Relaxed crystal structures

MnRhO3 (Cc), relaxed in r2SCAN+U:
{"group": "Cc", "cell": {"a": 8.757, "b": 5.139, "c": 5.448, "beta": 121.64}, "sites": [["Mn", "4a", 0.103, 0.7494, 0.059], ["Rh", "4a", 0.9094, 0.7491, 0.4738], ["O", "4a", 0.0075, 0.0588, 0.7567], ["O", "4a", 0.1566, 0.5985, 0.7685], ["O", "4a", 0.8518, 0.6024, 0.7679]]}

MnRhO3 (C2), relaxed in r2SCAN+U:
{"group": "C2", "cell": {"a": 10.088, "b": 4.96, "c": 8.984, "beta": 111.24}, "sites": [["Mn", "4c", 0.1484, 0.2525, 0.546], ["Mn", "4c", 0.1498, 0.7546, 0.0453], ["Rh", "4c", 0.1038, 0.2559, 0.2021], ["Rh", "4c", 0.1047, 0.7546, 0.7023], ["O", "2a", 0, 0.0488, 0], ["O", "2b", 0, 0.5481, 0.5], ["O", "4c", 0.0082, 0.103, 0.3459], ["O", "4c", 0.009, 0.6039, 0.8464], ["O", "4c", 0.2418, 0.4106, 0.0984], ["O", "4c", 0.2425, 0.9102, 0.5976], ["O", "4c", 0.2496, 0.9436, 0.2498]]}

La2MnRhO6 (P21/c), relaxed in r2SCAN+U:
{"group": "P2_1/n", "cell": {"a": 5.624, "b": 5.733, "c": 7.664, "beta": 88.95}, "sites": [["La", "4e", 0.989, 0.0482, 0.2492], ["Mn", "2b", 0.5, 0, 0], ["Rh", "2c", 0, 0.5, 0], ["O", "4e", 0.0853, 0.4784, 0.2583], ["O", "4e", 0.7067, 0.2913, 0.0441], ["O", "4e", 0.2063, 0.2076, 0.957]]}
